Relaxed structures from a DFT study of interstitial H at the coherent twin boundary on (111) in SiC (F-43m)

They can include metastable forms and reference structures, such as a clean host or a free molecule. Learned potentials proposed many of the starting structures, and made any amorphous part.

A guest at one site (C168HSi168, charge +1), relaxed in r2SCAN:
337
Lattice="9.2414 -5.3355 0 0 10.671 0 0 0 35.2273" pbc="T T T"
C 4.62 -2.667 1.877
C 7.701 -2.667 1.875
C 0 -0.001 1.876
C 3.08 0 1.877
C 6.159 0.001 1.876
C 1.54 2.668 1.876
C 4.621 2.668 1.877
C 7.7 2.668 1.877
C -0.001 5.336 1.875
C 3.081 5.336 1.876
C 6.161 5.336 1.876
C 1.54 8.003 1.876
Si 6.161 -3.557 2.496
Si 9.24 -3.557 2.494
Si 4.62 -0.889 2.498
Si 7.699 -0.888 2.494
Si 3.08 1.778 2.495
Si 6.16 1.779 2.498
Si 1.54 4.447 2.494
Si 4.621 4.447 2.495
Si 7.701 4.446 2.497
Si -0.001 7.114 2.496
Si 3.08 7.114 2.497
Si 1.54 9.781 2.495
C 6.161 -3.556 4.392
C 9.24 -3.557 4.389
C 4.62 -0.888 4.394
C 7.697 -0.887 4.388
C 3.08 1.779 4.392
C 6.16 1.779 4.394
C 9.24 1.778 4.392
C 1.539 4.448 4.389
C 4.622 4.448 4.391
C 7.701 4.446 4.392
C 3.08 7.114 4.392
C 1.539 9.78 4.391
Si 3.08 -1.779 5.012
Si 6.16 -1.778 5.012
Si 9.236 -1.775 4.996
Si 1.538 0.886 5.002
Si 4.62 0.89 5.014
Si 7.7 0.89 5.012
Si 3.082 3.56 5.002
Si 6.161 3.557 5.012
Si 9.24 3.556 5.011
Si 1.539 6.226 5.01
Si 4.621 6.226 5.011
Si 7.699 6.225 5.01
C 7.7 -4.446 6.907
C 6.161 -1.778 6.908
C 9.229 -1.771 6.893
C 1.535 0.888 6.902
C 4.618 0.891 6.914
C 7.701 0.888 6.908
C 3.078 3.562 6.902
C 6.16 3.558 6.909
C 9.24 3.555 6.906
C 1.539 6.226 6.907
C 4.622 6.227 6.906
C 3.079 8.892 6.909
Si 4.623 -2.666 7.534
Si 7.699 -2.669 7.53
Si 3.077 -0.004 7.53
Si 6.161 0 7.536
Si 1.52 2.679 7.454
Si 4.623 2.672 7.53
Si 7.701 2.665 7.534
Si 0 5.338 7.53
Si 3.082 5.344 7.527
Si 6.16 5.336 7.535
Si 9.235 5.33 7.527
Si 1.539 8.003 7.535
H 2.533 2.094 9.308
C 4.634 -2.662 9.432
C 7.727 -2.673 9.432
C 3.069 0 9.44
C 6.162 -0.001 9.433
C 1.575 2.647 9.388
C 4.614 2.677 9.44
C 7.702 2.653 9.432
C 0.018 5.316 9.432
C 6.162 5.334 9.433
C 9.216 5.312 9.428
C 3.088 5.369 9.428
C 1.542 8.003 9.433
Si 6.171 -1.776 10.065
Si 9.23 -1.772 10.088
Si 1.487 0.773 10.111
Si 4.629 0.884 10.075
Si 7.704 0.879 10.065
Si 9.235 3.534 10.067
Si 6.174 3.556 10.067
Si 3.154 3.661 10.111
Si 1.541 6.235 10.068
Si 4.638 6.241 10.067
Si 7.693 6.219 10.068
Si 3.088 8.882 10.067
C 3.086 -1.782 11.949
C 6.169 -1.781 11.947
C 7.707 0.883 11.947
C 0.017 3.547 11.949
C 6.166 3.554 11.949
C 1.545 6.224 11.95
C 4.627 6.225 11.949
C 7.704 6.221 11.95
C 0.003 8.887 11.949
C 1.537 0.882 11.959
C 4.625 0.887 11.95
C 3.085 3.563 11.959
Si 6.166 -3.558 12.587
Si 9.237 -3.565 12.594
Si 4.627 -0.894 12.585
Si 7.704 -0.891 12.585
Si 3.089 1.773 12.584
Si 6.168 1.775 12.585
Si 7.706 4.442 12.587
Si 1.545 4.454 12.594
Si 4.637 4.452 12.594
Si 0.003 7.11 12.587
Si 3.086 7.112 12.587
Si 1.544 9.764 12.594
C 6.166 -3.559 14.466
C 4.626 -0.892 14.464
C 7.708 -0.894 14.463
C 0.004 1.775 14.468
C 3.083 1.777 14.46
C 6.166 1.775 14.464
C 1.545 4.444 14.468
C 4.626 4.444 14.468
C 7.706 4.443 14.466
C 0.004 7.111 14.466
C 3.085 7.111 14.466
C 1.544 9.778 14.468
Si 4.625 -2.67 15.101
Si 7.705 -2.671 15.102
Si 3.086 -0.003 15.099
Si 6.166 -0.003 15.099
Si 1.544 2.665 15.101
Si 4.626 2.664 15.099
Si 7.705 2.665 15.101
Si 0.004 5.334 15.102
Si 3.086 5.334 15.103
Si 6.167 5.334 15.103
Si 1.544 7.998 15.103
Si 0.003 10.667 15.103
C 4.625 -2.67 16.98
C 7.705 -2.67 16.981
C 0.004 -0.003 16.981
C 3.085 -0.002 16.978
C 6.166 -0.003 16.978
C 1.544 2.665 16.979
C 4.624 2.665 16.978
C 7.705 2.665 16.98
C 0.004 5.333 16.98
C 3.085 5.333 16.981
C 6.165 5.333 16.981
C 1.544 8 16.981
Si 7.705 -4.449 17.615
Si 3.084 -1.781 17.613
Si 6.165 -1.781 17.614
Si 1.544 0.887 17.614
Si 4.625 0.886 17.613
Si 7.705 0.887 17.614
Si 0.004 3.555 17.614
Si 3.085 3.554 17.614
Si 6.165 3.554 17.613
Si 1.544 6.222 17.615
Si 4.625 6.223 17.614
Si 0.004 8.89 17.614
C 7.705 -4.448 19.495
C 3.084 -1.78 19.494
C 6.164 -1.781 19.494
C 1.544 0.887 19.494
C 4.624 0.887 19.493
C 7.705 0.887 19.494
C 0.004 3.555 19.494
C 3.084 3.555 19.494
C 6.164 3.555 19.494
C 1.544 6.222 19.495
C 4.624 6.223 19.495
C 0.003 8.89 19.495
Si 6.164 -3.559 20.127
Si 1.544 -0.891 20.126
Si 4.624 -0.891 20.126
Si 7.705 -0.891 20.126
Si 0.004 1.776 20.127
Si 3.084 1.776 20.126
Si 6.164 1.776 20.126
Si 1.544 4.444 20.127
Si 4.624 4.444 20.126
Si 7.704 4.444 20.126
Si 0.003 7.112 20.127
Si 3.084 7.112 20.126
C 6.164 -3.559 22.009
C 1.543 -0.891 22.009
C 4.624 -0.891 22.009
C 7.704 -0.891 22.009
C 0.003 1.777 22.009
C 3.084 1.777 22.008
C 6.164 1.777 22.009
C 1.543 4.444 22.009
C 4.624 4.444 22.009
C 7.704 4.444 22.009
C 0.003 7.112 22.009
C 3.083 7.112 22.009
Si 4.624 -2.67 22.639
Si 7.704 -2.67 22.639
Si 0.003 -0.002 22.639
Si 3.083 -0.002 22.639
Si 6.164 -0.002 22.639
Si 1.543 2.666 22.639
Si 4.624 2.666 22.639
Si 7.704 2.666 22.639
Si 0.003 5.334 22.639
Si 3.083 5.334 22.639
Si 6.164 5.334 22.639
Si 1.543 8.001 22.639
C 4.623 -2.669 24.522
C 7.704 -2.669 24.522
C 0.002 -0.002 24.522
C 3.083 -0.002 24.522
C 6.163 -0.002 24.522
C 1.543 2.666 24.522
C 4.623 2.666 24.522
C 7.704 2.666 24.522
C 0.002 5.334 24.522
C 3.083 5.334 24.522
C 6.163 5.334 24.522
C 1.543 8.002 24.522
Si 7.703 -4.448 25.155
Si 3.083 -1.78 25.155
Si 6.163 -1.78 25.155
Si 1.543 0.888 25.155
Si 4.623 0.888 25.155
Si 7.703 0.888 25.155
Si 0.002 3.556 25.155
Si 3.083 3.556 25.155
Si 6.163 3.556 25.155
Si 1.543 6.223 25.155
Si 4.623 6.223 25.155
Si 0.002 8.891 25.155
C 7.703 -4.447 27.047
C 3.082 -1.78 27.047
C 6.163 -1.78 27.047
C 1.542 0.888 27.047
C 4.622 0.888 27.047
C 7.703 0.888 27.047
C 0.002 3.556 27.047
C 3.082 3.556 27.047
C 6.163 3.556 27.047
C 1.542 6.224 27.047
C 4.623 6.224 27.047
C 0.002 8.891 27.047
Si 4.622 -2.669 27.672
Si 7.703 -2.669 27.672
Si 0.002 -0.001 27.672
Si 3.082 -0.001 27.672
Si 6.163 -0.001 27.672
Si 1.542 2.667 27.672
Si 4.622 2.667 27.672
Si 7.703 2.667 27.672
Si 0.002 5.334 27.672
Si 3.082 5.334 27.672
Si 6.163 5.334 27.672
Si 1.542 8.002 27.672
C 4.622 -2.669 29.559
C 7.702 -2.669 29.559
C 0.001 -0.001 29.559
C 3.082 -0.001 29.559
C 6.162 -0.001 29.559
C 1.541 2.667 29.559
C 4.622 2.667 29.559
C 7.702 2.667 29.559
C 0.001 5.335 29.559
C 3.082 5.335 29.559
C 6.162 5.335 29.559
C 1.541 8.002 29.559
Si 6.162 -3.558 30.184
Si 1.541 -0.89 30.184
Si 4.622 -0.89 30.184
Si 7.702 -0.89 30.184
Si 0.001 1.778 30.184
Si 3.082 1.778 30.184
Si 6.162 1.778 30.184
Si 1.541 4.445 30.184
Si 4.622 4.446 30.184
Si 7.702 4.445 30.184
Si 0.001 7.113 30.184
Si 3.082 7.113 30.184
C 6.162 -3.557 32.074
C 1.541 -0.89 32.074
C 4.621 -0.89 32.074
C 7.702 -0.89 32.074
C 0.001 1.778 32.074
C 3.081 1.778 32.074
C 6.162 1.778 32.074
C 1.541 4.446 32.074
C 4.621 4.446 32.074
C 7.702 4.446 32.074
C 0.001 7.113 32.074
C 3.081 7.114 32.074
Si 7.702 -4.447 32.697
Si 3.081 -1.779 32.697
Si 6.161 -1.779 32.697
Si 1.541 0.889 32.697
Si 4.621 0.889 32.697
Si 7.702 0.889 32.697
Si 0.001 3.557 32.697
Si 3.081 3.557 32.697
Si 6.162 3.557 32.697
Si 1.541 6.224 32.697
Si 4.621 6.224 32.697
Si 0.001 8.892 32.697
C 7.701 -4.447 34.588
C 3.081 -1.779 34.589
C 6.161 -1.778 34.589
C 1.54 0.889 34.589
C 4.621 0.889 34.589
C 7.701 0.889 34.589
C 0 3.557 34.588
C 3.081 3.557 34.589
C 6.161 3.557 34.589
C 1.541 6.224 34.588
C 4.621 6.225 34.589
C 0 8.892 34.589
Si 4.621 -2.668 35.211
Si 7.701 -2.668 35.209
Si 0 -0.001 35.21
Si 3.081 0 35.21
Si 6.16 0 35.21
Si 1.54 2.668 35.21
Si 4.621 2.668 35.21
Si 7.701 2.667 35.211
Si 0 5.335 35.209
Si 3.081 5.336 35.21
Si 6.161 5.336 35.21
Si 1.54 8.003 35.21

A guest at one site (C168HSi168, charge +1), relaxed in r2SCAN:
337
Lattice="9.2414 -5.3355 0 0 10.671 0 0 0 35.2273" pbc="T T T"
C 4.629 -2.673 1.878
C 7.707 -2.671 1.878
C 3.089 -0.005 1.874
C 6.169 -0.004 1.878
C 1.549 2.665 1.875
C 4.633 2.667 1.874
C 7.709 2.664 1.877
C 0.007 5.332 1.879
C 3.088 5.331 1.877
C 6.168 5.332 1.879
C 1.548 7.993 1.874
C 0.007 10.666 1.875
Si 6.168 -3.562 2.5
Si 4.631 -0.895 2.497
Si 7.709 -0.892 2.5
Si 0.005 1.776 2.483
Si 3.097 1.779 2.475
Si 6.171 1.774 2.498
Si 1.548 4.445 2.498
Si 4.628 4.444 2.5
Si 7.706 4.441 2.498
Si 0.006 7.109 2.5
Si 3.09 7.108 2.498
Si 1.548 9.768 2.475
C 6.171 -3.562 4.396
C 4.631 -0.895 4.392
C 7.711 -0.896 4.396
C 0.019 1.768 4.392
C 3.108 1.782 4.381
C 6.171 1.775 4.393
C 1.548 4.445 4.393
C 4.626 4.442 4.396
C 7.706 4.44 4.393
C 0.007 7.112 4.396
C 3.089 7.107 4.393
C 1.551 9.757 4.381
Si 1.597 0.857 4.864
Si 6.171 -1.784 5.022
Si 4.642 0.882 5.013
Si 7.708 0.886 5.021
Si 9.237 3.55 5.022
Si 0.012 3.565 5.018
Si 3.085 3.565 5.022
Si 6.164 3.552 5.022
Si 1.547 6.225 5.022
Si 4.628 6.221 5.021
Si 7.7 6.21 5.018
Si 3.098 8.878 5.013
H 0.701 1.371 6.304
C 3.07 -1.771 6.901
C 6.162 -1.779 6.91
C 1.489 0.919 6.942
C 4.609 0.895 6.901
C 7.695 0.888 6.909
C 9.238 3.549 6.914
C 0.006 3.556 6.917
C 3.086 3.564 6.914
C 6.16 3.558 6.911
C 1.539 6.226 6.911
C 4.619 6.231 6.909
C 7.705 6.22 6.917
Si 4.622 -2.664 7.548
Si 3.102 -0.012 7.533
Si 6.158 -0.002 7.548
Si 7.698 -2.666 7.559
Si 9.236 0.008 7.551
Si 1.559 2.743 7.611
Si 4.623 2.675 7.552
Si 7.692 2.66 7.552
Si 3.082 5.348 7.552
Si 6.152 5.337 7.551
Si 9.185 5.282 7.611
Si 1.536 7.998 7.552
C 4.613 -2.661 9.435
C 7.697 -2.665 9.444
C 3.06 0.012 9.413
C 6.152 0.003 9.435
C 9.234 0.004 9.439
C 4.616 2.674 9.438
C 7.695 2.67 9.44
C 3.076 5.34 9.44
C 6.154 5.34 9.439
C 1.533 8.005 9.438
C 1.537 2.681 9.466
C 9.228 5.332 9.466
Si 6.153 -1.774 10.073
Si 9.229 -1.768 10.085
Si 1.531 0.895 10.08
Si 4.614 0.897 10.066
Si 7.693 0.892 10.073
Si 9.234 3.548 10.087
Si 3.085 3.568 10.087
Si 6.157 3.562 10.074
Si 1.534 6.227 10.074
Si 4.614 6.231 10.073
Si 7.686 6.231 10.085
Si 3.071 8.895 10.066
C 3.074 -1.771 11.946
C 4.611 0.892 11.946
C 7.694 -4.442 11.959
C 6.155 -1.775 11.952
C 9.235 -1.773 11.959
C 1.535 0.893 11.954
C 7.694 0.892 11.952
C 3.078 3.563 11.96
C 6.155 3.561 11.953
C 9.235 3.557 11.96
C 1.534 6.228 11.953
C 4.615 6.23 11.952
Si 6.154 -3.552 12.59
Si 9.235 -3.553 12.591
Si 1.535 -0.887 12.589
Si 4.614 -0.885 12.585
Si 7.693 -0.885 12.59
Si 3.076 1.783 12.589
Si 6.154 1.782 12.585
Si 9.235 1.779 12.591
Si 7.695 4.449 12.591
Si 1.535 4.451 12.591
Si 4.618 4.452 12.591
Si 3.075 7.119 12.585
C 6.156 -3.553 14.469
C 9.237 -3.554 14.469
C 1.536 -0.886 14.468
C 4.615 -0.886 14.465
C 7.696 -0.886 14.469
C 3.076 1.781 14.468
C 6.155 1.781 14.465
C 9.236 1.78 14.469
C 1.536 4.45 14.469
C 7.696 4.449 14.469
C 4.617 4.451 14.469
C 3.076 7.119 14.465
Si 9.237 -5.333 15.102
Si 4.616 -2.664 15.1
Si 7.696 -2.665 15.102
Si 3.076 0.003 15.101
Si 6.156 0.003 15.1
Si 9.237 0.002 15.103
Si 1.536 2.671 15.102
Si 4.616 2.671 15.101
Si 7.696 2.67 15.101
Si 3.076 5.34 15.101
Si 6.157 5.339 15.103
Si 1.535 8.006 15.101
C 9.238 -5.333 16.982
C 4.617 -2.665 16.982
C 7.698 -2.666 16.983
C 3.077 0.002 16.982
C 6.157 0.002 16.982
C 9.238 0.002 16.983
C 1.537 2.67 16.982
C 4.617 2.67 16.982
C 7.697 2.67 16.982
C 3.077 5.339 16.982
C 6.158 5.338 16.983
C 1.537 8.005 16.982
Si 7.698 -4.444 17.614
Si 3.077 -1.776 17.613
Si 6.158 -1.776 17.613
Si 9.238 -1.777 17.614
Si 1.537 0.891 17.614
Si 4.617 0.892 17.613
Si 7.698 0.891 17.614
Si 3.077 3.56 17.613
Si 6.158 3.559 17.614
Si 9.238 3.559 17.613
Si 1.537 6.227 17.614
Si 4.618 6.227 17.614
C 7.699 -4.445 19.497
C 3.078 -1.777 19.496
C 6.159 -1.777 19.496
C 9.239 -1.777 19.497
C 1.538 0.891 19.496
C 4.619 0.891 19.496
C 7.699 0.891 19.496
C 3.079 3.559 19.496
C 6.159 3.558 19.496
C 9.239 3.558 19.496
C 1.538 6.226 19.496
C 4.619 6.226 19.496
Si 6.159 -3.556 20.126
Si 9.24 -3.556 20.126
Si 1.538 -0.888 20.126
Si 4.619 -0.888 20.126
Si 7.699 -0.888 20.126
Si 3.079 1.78 20.126
Si 6.159 1.78 20.126
Si 9.24 1.78 20.126
Si 1.539 4.448 20.126
Si 4.619 4.448 20.126
Si 7.699 4.448 20.126
Si 3.079 7.115 20.126
C 6.16 -3.556 22.011
C 1.54 -0.889 22.01
C 4.62 -0.889 22.01
C 7.701 -0.889 22.011
C -0.001 1.779 22.011
C 3.08 1.779 22.01
C 6.16 1.779 22.011
C 1.54 4.447 22.011
C 4.62 4.447 22.01
C 7.701 4.447 22.011
C -0.001 7.115 22.01
C 3.08 7.115 22.011
Si 4.62 -2.667 22.638
Si 7.701 -2.667 22.638
Si 0 0.001 22.638
Si 3.08 0.001 22.638
Si 6.161 0.001 22.638
Si 1.54 2.668 22.638
Si 4.62 2.668 22.638
Si 7.701 2.668 22.638
Si 0 5.336 22.638
Si 3.08 5.336 22.638
Si 6.161 5.336 22.638
Si 1.54 8.004 22.638
C 4.622 -2.668 24.524
C 7.702 -2.668 24.524
C 0.001 0 24.524
C 3.081 0 24.524
C 6.162 0 24.524
C 1.541 2.668 24.524
C 4.622 2.668 24.524
C 7.702 2.668 24.524
C 0.001 5.335 24.524
C 3.081 5.335 24.524
C 6.162 5.335 24.524
C 1.541 8.003 24.524
Si 7.702 -4.447 25.154
Si 3.081 -1.779 25.154
Si 6.162 -1.779 25.154
Si 1.541 0.889 25.154
Si 4.622 0.889 25.154
Si 7.702 0.889 25.154
Si 0.001 3.557 25.154
Si 3.082 3.557 25.154
Si 6.162 3.557 25.154
Si 1.541 6.224 25.154
Si 4.622 6.225 25.154
Si 0.001 8.892 25.154
C 7.703 -4.447 27.048
C 3.083 -1.78 27.048
C 6.163 -1.78 27.048
C 1.543 0.888 27.048
C 4.623 0.888 27.048
C 7.703 0.888 27.048
C 0.002 3.556 27.048
C 3.083 3.556 27.048
C 6.163 3.556 27.048
C 1.543 6.224 27.048
C 4.623 6.224 27.048
C 0.002 8.892 27.048
Si 4.623 -2.669 27.67
Si 7.704 -2.669 27.67
Si 0.003 -0.001 27.67
Si 3.083 -0.001 27.67
Si 6.163 -0.001 27.67
Si 1.543 2.667 27.67
Si 4.623 2.667 27.67
Si 7.704 2.667 27.67
Si 0.002 5.334 27.67
Si 3.083 5.334 27.67
Si 6.163 5.334 27.67
Si 1.543 8.002 27.67
C 4.624 -2.67 29.56
C 7.705 -2.67 29.56
C 0.004 -0.002 29.56
C 3.084 -0.002 29.56
C 6.165 -0.002 29.56
C 1.544 2.666 29.56
C 4.625 2.666 29.56
C 7.705 2.666 29.56
C 0.004 5.334 29.56
C 3.084 5.334 29.56
C 6.165 5.334 29.56
C 1.544 8.001 29.56
Si 6.165 -3.559 30.183
Si 1.544 -0.891 30.182
Si 4.625 -0.891 30.182
Si 7.705 -0.891 30.183
Si 0.004 1.777 30.182
Si 3.085 1.777 30.182
Si 6.165 1.777 30.182
Si 1.544 4.444 30.182
Si 4.625 4.444 30.182
Si 7.705 4.444 30.182
Si 0.004 7.112 30.182
Si 3.084 7.112 30.182
C 6.166 -3.56 32.075
C 1.545 -0.892 32.074
C 4.626 -0.892 32.075
C 7.706 -0.892 32.075
C 0.005 1.776 32.075
C 3.086 1.776 32.074
C 6.166 1.776 32.075
C 1.545 4.443 32.074
C 4.626 4.444 32.074
C 7.707 4.444 32.074
C 0.005 7.111 32.074
C 3.086 7.111 32.075
Si 7.706 -4.449 32.695
Si 3.086 -1.782 32.695
Si 6.166 -1.781 32.696
Si 1.546 0.887 32.694
Si 4.627 0.887 32.695
Si 7.707 0.887 32.696
Si 0.005 3.554 32.695
Si 3.086 3.554 32.695
Si 6.167 3.555 32.695
Si 1.545 6.221 32.695
Si 4.626 6.222 32.696
Si 0.005 8.89 32.695
C 7.707 -4.449 34.589
C 3.087 -1.783 34.589
C 6.167 -1.782 34.59
C 1.547 0.886 34.589
C 4.628 0.886 34.589
C 7.708 0.886 34.59
C 0.006 3.554 34.589
C 3.088 3.554 34.589
C 6.169 3.554 34.589
C 1.547 6.22 34.589
C 4.627 6.221 34.59
C 0.007 8.888 34.589
Si 4.628 -2.672 35.21
Si 7.707 -2.671 35.208
Si 0.006 -0.004 35.205
Si 3.088 -0.004 35.204
Si 6.168 -0.003 35.21
Si 1.547 2.665 35.205
Si 4.629 2.666 35.205
Si 7.708 2.664 35.209
Si 0.006 5.332 35.21
Si 3.087 5.332 35.209
Si 6.167 5.332 35.21
Si 1.547 7.997 35.206
